Relaxed structures from a DFT study of Cr on Ga's site at the threading mixed (a+c) dislocation in GaN (P63mc)

They can include metastable forms and reference structures, such as a clean host or a free molecule. Learned potentials proposed many of the starting structures, and made any amorphous part.

The defect in the dipole's cell (CrGa335N336, net moment 3 μB), relaxed in r2SCAN:
672
Lattice="19.2073 -19.3712 2.4399 18.9034 19.3712 -3.2153 0 0 10.3674" pbc="T T T"
N 16.951 11.999 -1.87
N 20.164 11.994 -1.759
N 23.33 11.993 -1.798
N 15.478 14.847 -1.815
N 18.725 14.776 -1.661
Ga 13.676 10.168 -1.553
N 21.92 14.767 -1.641
Ga 28.042 7.447 -1.508
Ga 26.445 10.161 -1.375
N 20.63 17.54 -1.435
N 17.453 17.577 -1.446
Ga 16.89 10.123 -1.277
Ga 15.336 12.952 -1.321
Ga 24.915 7.42 -1.199
Ga 20.115 10.136 -1.166
Ga 23.288 10.15 -1.2
Ga 24.933 12.912 -1.191
Ga 26.622 4.713 -1.123
Ga 18.55 7.352 -1.14
Ga 21.764 7.378 -1.091
Ga 18.568 12.906 -1.131
Ga 21.771 12.911 -1.095
Ga 17.152 15.705 -1.003
Ga 20.339 4.606 -0.906
Ga 23.517 4.635 -0.93
Ga 20.358 15.676 -0.942
Ga 28.592 2.089 -0.79
Ga 25.465 1.905 -0.687
Ga 19.084 18.455 -0.716
Ga 35.335 0.981 -0.631
Ga 32.203 1.268 -0.617
Ga 19.144 1.818 -0.617
Ga 22.305 1.859 -0.625
Ga 30.315 -0.508 -0.485
N 32.566 4.786 -0.374
Ga 21.062 -0.932 -0.289
Ga 24.224 -0.894 -0.315
Ga 27.365 -0.812 -0.329
N 7.081 4.642 -0.281
Ga 12.851 0.536 -0.125
Ga 34.169 3.789 -0.116
N 10.354 4.575 -0.112
N 8.863 7.397 -0.063
Ga 26.215 -3.634 0.028
Ga 9.883 0.84 0.03
Ga 3.568 0.921 0.048
Ga 6.733 0.912 0.037
N 31.308 -4.39 0.117
N 10.523 10.209 0.099
Ga 29.49 -3.552 0.245
N 12.12 7.325 0.22
Ga 16.792 -3.802 0.319
Ga 5.445 3.696 0.262
Ga 8.655 3.664 0.33
N 29.554 4.798 0.269
N 13.716 4.41 0.403
N 27.98 7.469 0.432
N 13.721 10.183 0.42
Ga 7.211 6.469 0.454
Ga 11.928 3.575 0.558
Ga 10.429 6.414 0.64
N 15.33 7.285 0.591
N 26.401 10.182 0.57
N 15.373 12.972 0.647
Ga 31.273 -6.286 0.724
N 12.2 -4.773 0.724
Ga 31.19 4.079 0.715
N 24.893 7.416 0.746
N 16.915 10.126 0.689
Ga 15.396 -6.588 0.833
N 26.595 4.688 0.819
N 18.568 7.332 0.824
N 20.116 10.136 0.799
N 23.269 10.162 0.76
N 18.568 12.922 0.827
N 24.89 12.944 0.759
N 10.638 -7.437 0.881
N 17.132 4.505 0.932
Ga 29.606 6.604 0.884
N 21.762 7.373 0.869
Ga 12.081 9.207 0.866
N 21.748 12.932 0.858
N 33.483 -1.651 0.996
N 23.527 4.616 1.02
Ga 13.674 6.29 1.017
N 17.131 15.731 0.957
N 20.323 15.707 1.014
N 20.366 4.578 1.054
Ga 28.014 9.273 1.058
Ga 13.692 12.059 1.07
N 7.545 -7.389 1.231
Ga 13.843 -4.066 1.185
Ga 33.128 -3.531 1.243
N 28.648 2.007 1.16
Ga 15.275 9.177 1.188
N 19.043 18.497 1.237
Ga 12.272 -6.585 1.332
N 9.222 -4.667 1.263
N 35.356 1.034 1.328
N 32.236 1.344 1.322
N 19.172 1.776 1.342
N 22.337 1.828 1.333
N 25.5 1.868 1.271
Ga 26.503 6.531 1.316
Ga 24.872 9.249 1.335
Ga 16.931 11.986 1.348
N 30.296 -0.53 1.439
N 16.015 1.634 1.357
Ga 28.196 3.835 1.41
Ga 16.954 6.401 1.407
Ga 18.509 9.202 1.399
Ga 23.334 11.99 1.431
Ga 15.448 14.802 1.397
Ga 10.688 -9.241 1.497
N 6.155 -4.609 1.491
Ga 23.374 6.475 1.519
Ga 21.711 9.222 1.457
Ga 20.154 11.982 1.457
N 11.201 -1.987 1.562
N 24.249 -0.93 1.64
N 27.38 -0.857 1.62
Ga 15.613 3.506 1.594
Ga 20.192 6.449 1.551
Ga 21.901 14.75 1.588
Ga 18.701 14.75 1.559
N 8.057 -1.851 1.68
N 14.766 -1.367 1.707
N 17.907 -1.062 1.727
N 21.086 -0.97 1.668
Ga 35.142 -0.85 1.739
Ga 18.814 3.649 1.75
Ga 25.141 3.728 1.686
Ga 9.158 -6.506 1.776
Ga 10.827 -3.825 1.847
N 4.895 -1.831 1.755
N 12.834 0.567 1.805
Ga 22.001 3.693 1.776
N 34.143 3.871 1.817
Ga 17.43 17.539 1.778
Ga 20.602 17.516 1.792
N 23.036 -3.715 1.95
Ga 32.115 -0.578 1.882
N 19.876 -3.754 2.025
N 26.245 -3.676 1.99
N 3.594 0.945 2.003
N 6.758 0.94 1.992
N 9.898 0.881 1.982
Ga 27.16 1.03 1.992
Ga 30.358 1.474 2.028
N 23.071 -14.723 2.123
Ga 7.763 -3.71 2.13
Ga 17.674 0.826 2.109
Ga 20.811 0.906 2.084
Ga 23.975 0.946 2.052
Ga 33.849 2.018 2.126
N 19.901 -14.718 2.191
N 21.624 -6.489 2.192
N 24.818 -6.46 2.175
Ga 4.628 -3.69 2.249
N 29.515 -3.561 2.193
N 5.47 3.721 2.22
N 21.631 -11.979 2.271
N 24.829 -11.968 2.253
N 23.27 -9.225 2.263
N 26.488 -9.197 2.322
N 28.058 -6.398 2.326
N 16.771 -3.885 2.257
Ga 14.656 0.575 2.252
N 8.686 3.699 2.293
N 16.783 -14.652 2.385
N 18.475 -11.966 2.433
N 20.094 -9.247 2.361
N 18.474 -6.54 2.375
Ga 19.559 -1.887 2.444
Ga 22.722 -1.843 2.389
Ga 25.887 -1.793 2.385
Ga 29.055 -1.666 2.361
Ga 12.88 -1.404 2.406
Ga 9.705 -1.005 2.383
Ga 6.52 -0.931 2.448
N 7.234 6.489 2.414
Ga 19.607 -18.447 2.522
Ga 16.394 -2.038 2.535
Ga 3.347 -0.922 2.485
N 11.961 3.595 2.516
N 31.068 3.76 2.53
N 16.936 -9.256 2.62
N 10.465 6.431 2.607
Ga 21.477 -15.682 2.723
N 31.34 -6.29 2.702
Ga 21.494 -4.624 2.694
Ga 24.672 -4.585 2.671
Ga 11.564 1.698 2.714
Ga 2.046 1.849 2.731
Ga 8.386 1.817 2.723
Ga 5.213 1.851 2.709
Ga 18.337 -15.672 2.837
N 15.334 -11.934 2.754
Ga 23.239 -7.372 2.847
N 15.338 -6.561 2.772
Ga 27.931 -4.496 2.799
N 29.545 6.539 2.822
N 12.116 9.199 2.838
Ga 20.063 -12.917 2.942
Ga 23.224 -12.907 2.853
Ga 21.698 -10.153 2.94
Ga 24.876 -10.125 2.913
Ga 26.444 -7.326 2.902
Ga 18.389 -4.685 2.861
Ga 7.101 4.614 2.941
Ga 32.673 4.687 2.873
Ga 28.085 -10.112 3.037
N 13.784 -9.24 3.011
Ga 20.089 -7.41 2.953
N 13.725 -3.782 3.002
N 13.737 6.299 2.996
N 27.965 9.242 3
N 13.715 12.07 3.044
Ga 18.552 -10.161 3.12
Ga 29.679 -7.271 3.139
Ga 10.361 4.532 3.1
Ga 16.939 -12.882 3.179
N 12.202 -11.894 3.201
Ga 16.967 -7.44 3.236
N 33.114 -3.529 3.197
Ga 8.852 7.381 3.154
N 15.305 9.174 3.16
N 12.21 -6.529 3.272
Ga 15.316 -4.722 3.329
N 28.099 3.742 3.348
N 26.448 6.485 3.259
N 24.844 9.23 3.284
Ga 10.489 10.197 3.311
N 16.952 12 3.315
Ga 15.412 -10.142 3.448
N 10.632 -9.208 3.438
Ga 31.357 -4.421 3.353
N 16.982 6.382 3.374
Ga 12.081 7.301 3.429
N 18.52 9.199 3.362
N 21.699 9.212 3.424
N 20.165 11.999 3.413
N 23.331 11.995 3.384
N 15.478 14.848 3.369
N 15.543 3.52 3.529
Ga 29.701 4.744 3.513
N 20.183 6.424 3.512
N 23.343 6.44 3.469
N 18.725 14.778 3.52
N 21.92 14.768 3.542
Ga 13.83 -12.8 3.597
N 25.075 3.673 3.632
Ga 13.76 4.42 3.642
Ga 13.675 10.169 3.631
Ga 13.837 -7.445 3.67
N 9.1 -6.465 3.719
N 35.108 -0.811 3.691
N 18.77 3.618 3.708
N 21.95 3.65 3.729
Ga 28.042 7.447 3.676
N 20.63 17.54 3.748
N 17.454 17.578 3.737
N 10.733 -3.741 3.782
N 32.084 -0.563 3.818
Ga 15.297 7.293 3.802
Ga 26.445 10.161 3.81
Ga 12.262 -10.106 3.869
Ga 16.889 10.124 3.905
Ga 15.336 12.953 3.864
Ga 12.347 -4.729 3.969
N 20.756 0.856 4.038
N 23.91 0.892 4.008
N 27.091 0.971 3.952
N 30.292 1.358 3.966
Ga 18.552 7.355 4.045
Ga 24.915 7.421 3.983
Ga 20.097 10.155 4.03
Ga 23.297 10.161 3.999
Ga 24.933 12.915 3.994
Ga 10.704 -7.417 4.125
N 7.697 -3.661 4.076
N 17.624 0.786 4.058
N 33.842 2.097 4.075
Ga 17.087 4.556 4.145
Ga 26.622 4.714 4.061
Ga 21.767 7.373 4.105
Ga 18.569 12.91 4.053
Ga 21.77 12.913 4.088
N 4.578 -3.651 4.2
Ga 33.466 -1.723 4.217
N 14.619 0.548 4.186
Ga 17.152 15.706 4.18
Ga 20.358 15.677 4.242
N 22.669 -1.895 4.344
N 25.837 -1.85 4.34
N 28.979 -1.758 4.315
N 12.826 -1.329 4.343
N 9.647 -0.953 4.343
Ga 20.339 4.608 4.277
Ga 23.517 4.639 4.252
N 19.507 -1.941 4.399
N 3.297 -0.881 4.439
N 6.463 -0.884 4.403
Ga 28.593 2.089 4.394
N 19.63 -18.417 4.478
Ga 7.571 -7.388 4.472
Ga 9.251 -4.692 4.507
N 16.391 -2.116 4.486
Ga 25.464 1.907 4.495
Ga 19.084 18.456 4.467
N 21.445 -4.665 4.646
N 24.644 -4.62 4.631
Ga 35.337 0.979 4.552
Ga 32.204 1.267 4.566
Ga 15.99 1.71 4.579
Ga 19.144 1.819 4.566
Ga 22.306 1.86 4.559
N 21.495 -15.658 4.676
Ga 6.149 -4.624 4.726
Ga 30.315 -0.508 4.698
N 11.502 1.781 4.672
N 1.998 1.89 4.684
N 5.169 1.891 4.664
N 8.346 1.865 4.68
N 18.343 -15.639 4.786
N 23.234 -12.89 4.807
N 23.22 -7.387 4.802
N 18.314 -4.742 4.806
N 27.921 -4.546 4.77
Ga 11.149 -2.073 4.795
N 32.567 4.785 4.809
N 20.056 -12.9 4.892
N 21.683 -10.15 4.891
N 24.881 -10.122 4.871
N 20.045 -7.429 4.901
N 26.448 -7.342 4.866
Ga 8.025 -1.885 4.907
Ga 14.737 -1.285 4.944
Ga 17.886 -1 4.949
Ga 21.062 -0.931 4.895
Ga 24.224 -0.893 4.869
Ga 27.365 -0.812 4.854
N 7.081 4.641 4.903
N 28.109 -10.112 5.003
Ga 4.866 -1.853 4.983
N 16.91 -12.859 5.12
N 18.517 -10.16 5.065
N 29.714 -7.288 5.113
Ga 12.851 0.537 5.059
Ga 34.17 3.788 5.067
N 10.354 4.575 5.071
N 8.863 7.397 5.121
Ga 18.094 -17.503 5.241
N 16.9 -7.47 5.179
Ga 23.012 -3.681 5.177
Ga 26.216 -3.634 5.212
Ga 9.883 0.84 5.214
Ga 3.568 0.92 5.232
Ga 6.733 0.912 5.221
N 15.201 -4.813 5.267
N 31.308 -4.39 5.301
Ga 19.863 -3.713 5.257
N 10.522 10.209 5.282
Ga 19.954 -14.754 5.425
Ga 23.107 -14.751 5.352
N 15.356 -10.158 5.39
Ga 21.624 -6.463 5.425
Ga 24.802 -6.432 5.401
Ga 29.49 -3.552 5.429
Ga 5.445 3.696 5.446
N 12.12 7.325 5.404
N 13.763 -12.841 5.537
Ga 21.662 -11.99 5.504
Ga 24.84 -11.977 5.479
Ga 23.276 -9.215 5.493
Ga 26.475 -9.191 5.543
Ga 28.023 -6.377 5.544
Ga 16.792 -3.801 5.503
Ga 8.655 3.664 5.514
N 29.556 4.797 5.452
Ga 16.858 -14.705 5.626
Ga 20.12 -9.238 5.598
N 13.763 -7.479 5.61
Ga 18.495 -6.511 5.616
N 13.717 4.41 5.587
Ga 7.211 6.469 5.637
N 27.983 7.468 5.616
N 13.718 10.183 5.603
Ga 18.527 -11.985 5.672
Ga 11.928 3.575 5.741
N 12.2 -10.136 5.809
Ga 10.429 6.414 5.823
N 15.332 7.286 5.776
N 26.397 10.178 5.754
N 15.369 12.974 5.831
Ga 16.984 -9.267 5.862
Ga 31.272 -6.286 5.908
N 12.2 -4.773 5.907
Ga 31.192 4.078 5.899
N 24.897 7.408 5.928
N 16.904 10.13 5.871
N 24.886 12.944 5.943
Ga 15.401 -11.971 5.995
Ga 15.396 -6.588 6.017
N 26.599 4.684 6.003
N 18.578 7.339 6.01
Ga 12.079 9.207 6.049
N 20.065 10.209 5.982
N 23.268 10.166 5.954
N 18.555 12.949 6.011
N 21.744 12.942 6.041
N 10.638 -7.438 6.065
N 17.134 4.507 6.115
Ga 29.608 6.603 6.068
N 21.804 7.316 6.069
N 17.124 15.742 6.141
N 33.484 -1.651 6.18
N 20.365 4.571 6.237
N 23.54 4.592 6.202
Ga 13.675 6.29 6.201
Ga 28.012 9.272 6.242
N 20.321 15.713 6.198
Ga 13.841 -9.269 6.255
N 28.65 2.005 6.344
Ga 13.69 12.06 6.254
Ga 12.271 -11.932 6.444
N 7.545 -7.389 6.416
N 9.222 -4.667 6.447
Ga 13.843 -4.066 6.368
Ga 33.128 -3.53 6.427
Ga 15.27 9.178 6.372
N 19.042 18.499 6.421
Ga 12.272 -6.586 6.516
N 35.357 1.034 6.511
N 32.236 1.344 6.506
N 16.015 1.634 6.541
N 19.172 1.774 6.526
N 22.337 1.823 6.517
N 25.504 1.86 6.454
Ga 26.509 6.528 6.498
Ga 24.866 9.239 6.524
Ga 16.93 11.991 6.529
N 30.297 -0.531 6.623
Ga 28.2 3.834 6.593
Ga 16.959 6.404 6.589
Ga 18.497 9.216 6.586
Cr 21.676 9.208 6.583
Ga 23.325 11.994 6.62
Ga 15.446 14.805 6.58
Ga 10.688 -9.241 6.681
N 6.156 -4.608 6.674
N 11.202 -1.987 6.746
Ga 20.197 6.437 6.742
Ga 23.397 6.446 6.715
Ga 20.141 12.014 6.652
Ga 18.694 14.764 6.744
N 24.249 -0.932 6.824
N 27.381 -0.86 6.804
Ga 15.613 3.508 6.777
Ga 21.9 14.756 6.772
N 8.057 -1.851 6.864
N 4.895 -1.83 6.939
N 14.766 -1.367 6.891
N 17.907 -1.063 6.911
N 21.086 -0.972 6.852
Ga 35.143 -0.85 6.923
Ga 18.813 3.646 6.935
Ga 25.15 3.717 6.872
Ga 9.158 -6.506 6.96
Ga 10.827 -3.825 7.03
N 12.834 0.567 6.989
Ga 22.005 3.688 6.958
N 34.143 3.871 7.001
Ga 17.427 17.545 6.962
Ga 20.601 17.519 6.976
N 23.036 -3.716 7.134
Ga 32.115 -0.578 7.066
N 18.046 -17.454 7.194
N 19.876 -3.755 7.208
N 26.245 -3.677 7.174
N 3.594 0.945 7.187
N 6.758 0.94 7.175
N 9.898 0.881 7.165
Ga 23.975 0.943 7.236
Ga 27.162 1.027 7.176
Ga 30.359 1.473 7.211
N 23.071 -14.724 7.306
Ga 7.763 -3.71 7.314
Ga 17.673 0.824 7.293
Ga 20.81 0.903 7.269
Ga 33.849 2.018 7.31
N 19.901 -14.719 7.375
N 24.829 -11.968 7.436
N 23.27 -9.225 7.447
N 21.624 -6.49 7.376
N 24.818 -6.461 7.358
N 16.771 -3.886 7.44
Ga 4.628 -3.689 7.432
N 29.516 -3.562 7.377
Ga 14.656 0.575 7.436
N 5.47 3.721 7.404
N 21.631 -11.979 7.455
N 20.094 -9.247 7.545
N 26.488 -9.197 7.505
N 28.058 -6.399 7.509
Ga 29.055 -1.668 7.545
N 8.686 3.699 7.477
N 16.784 -14.653 7.569
N 18.475 -11.967 7.617
N 18.473 -6.54 7.559
Ga 19.558 -1.889 7.628
Ga 22.721 -1.845 7.573
Ga 25.887 -1.794 7.568
Ga 12.88 -1.404 7.59
Ga 9.705 -1.005 7.567
Ga 6.52 -0.93 7.631
N 7.234 6.489 7.598
Ga 19.608 -18.449 7.705
Ga 16.393 -2.038 7.719
Ga 3.347 -0.921 7.668
N 11.961 3.596 7.699
N 31.068 3.759 7.714
N 16.936 -9.256 7.804
N 10.465 6.431 7.79
Ga 21.477 -15.683 7.907
N 15.335 -11.934 7.937
N 31.338 -6.29 7.886
Ga 21.494 -4.625 7.877
Ga 24.672 -4.585 7.855
Ga 11.564 1.699 7.898
Ga 2.046 1.849 7.914
Ga 8.386 1.817 7.907
Ga 5.213 1.851 7.893
Ga 18.338 -15.673 8.021
Ga 23.224 -12.907 8.037
Ga 23.239 -7.372 8.031
N 15.338 -6.561 7.956
Ga 18.389 -4.686 8.045
Ga 27.931 -4.496 7.983
N 29.545 6.538 8.006
N 12.116 9.199 8.022
Ga 20.063 -12.917 8.126
Ga 21.697 -10.153 8.123
Ga 24.876 -10.125 8.097
Ga 20.089 -7.411 8.137
Ga 26.444 -7.327 8.086
Ga 7.101 4.614 8.125
Ga 32.673 4.687 8.057
Ga 28.085 -10.112 8.22
N 13.784 -9.24 8.195
N 13.725 -3.782 8.186
N 13.736 6.299 8.179
N 27.966 9.242 8.183
N 13.715 12.07 8.228
Ga 18.552 -10.162 8.304
Ga 29.678 -7.271 8.323
Ga 10.361 4.532 8.284
Ga 8.851 7.381 8.338
N 15.305 9.174 8.345
Ga 16.939 -12.883 8.363
N 12.203 -11.894 8.385
Ga 16.967 -7.44 8.42
N 33.112 -3.527 8.381
N 26.449 6.484 8.443
N 12.209 -6.529 8.456
Ga 15.316 -4.722 8.513
Ga 31.355 -4.42 8.536
N 28.099 3.741 8.532
N 18.519 9.197 8.547
N 24.848 9.227 8.469
Ga 10.489 10.196 8.494
Ga 15.411 -10.142 8.632
N 10.631 -9.208 8.622
N 16.981 6.38 8.555
Ga 12.081 7.301 8.613
N 21.702 9.196 8.553
N 15.542 3.52 8.712
Ga 29.701 4.744 8.697
N 20.18 6.419 8.696
N 23.346 6.432 8.662
Ga 13.831 -12.801 8.78
N 25.076 3.67 8.819
Ga 13.759 4.42 8.825
Ga 13.836 -7.445 8.854
N 9.097 -6.466 8.903
N 35.105 -0.806 8.875
N 18.769 3.616 8.892
N 21.95 3.648 8.913
N 10.732 -3.741 8.966
N 32.084 -0.562 9.002
Ga 15.297 7.292 8.985
Ga 12.262 -10.107 9.053
N 27.091 0.97 9.136
Ga 12.347 -4.729 9.153
N 17.624 0.785 9.242
N 20.755 0.855 9.222
N 23.91 0.89 9.192
N 30.291 1.358 9.15
Ga 10.702 -7.418 9.309
N 7.697 -3.661 9.26
N 33.841 2.098 9.259
Ga 17.086 4.555 9.328
N 4.578 -3.649 9.384
Ga 33.465 -1.722 9.401
N 14.619 0.548 9.369
N 22.669 -1.895 9.528
N 25.837 -1.85 9.523
N 28.979 -1.759 9.499
N 12.826 -1.329 9.526
N 9.647 -0.953 9.527
N 19.507 -1.942 9.583
N 3.297 -0.879 9.623
N 6.463 -0.883 9.587
N 19.63 -18.416 9.661
Ga 7.567 -7.39 9.655
Ga 9.25 -4.693 9.691
N 16.391 -2.116 9.67
N 21.445 -4.665 9.83
N 24.644 -4.62 9.815
Ga 15.99 1.71 9.763
N 5.17 1.892 9.848
N 21.495 -15.658 9.86
Ga 6.148 -4.624 9.91
N 11.502 1.781 9.856
N 1.998 1.891 9.868
N 8.346 1.866 9.864
N 18.343 -15.639 9.97
N 23.234 -12.89 9.991
N 23.22 -7.387 9.985
N 26.448 -7.342 10.05
N 18.314 -4.742 9.99
N 27.921 -4.547 9.953
Ga 11.149 -2.074 9.979
N 20.056 -12.9 10.075
N 21.683 -10.15 10.074
N 24.881 -10.122 10.054
N 20.045 -7.43 10.084
Ga 8.025 -1.885 10.09
Ga 14.736 -1.285 10.128
Ga 17.886 -1 10.133
N 18.517 -10.16 10.248
N 28.109 -10.112 10.186
Ga 4.867 -1.852 10.167
N 16.91 -12.859 10.304
N 29.715 -7.288 10.296
Ga 18.094 -17.503 10.425
N 16.9 -7.47 10.363
Ga 19.863 -3.714 10.441
Ga 23.012 -3.681 10.361
Ga 23.107 -14.751 10.536
N 15.201 -4.813 10.451
Ga 19.954 -14.754 10.609
N 15.356 -10.158 10.573
Ga 21.624 -6.463 10.608
Ga 24.802 -6.432 10.585
N 13.763 -12.842 10.72
Ga 21.662 -11.99 10.688
Ga 24.84 -11.977 10.662
Ga 23.276 -9.215 10.677
Ga 26.475 -9.191 10.727
Ga 28.023 -6.378 10.728
Ga 16.858 -14.705 10.809
Ga 20.12 -9.239 10.782
N 13.763 -7.479 10.794
Ga 18.495 -6.511 10.799
Ga 18.527 -11.985 10.856
N 12.2 -10.136 10.992
Ga 16.984 -9.267 11.046
Ga 15.4 -11.971 11.179
Ga 13.841 -9.269 11.439
Ga 12.271 -11.932 11.628
N 18.045 -17.452 12.378
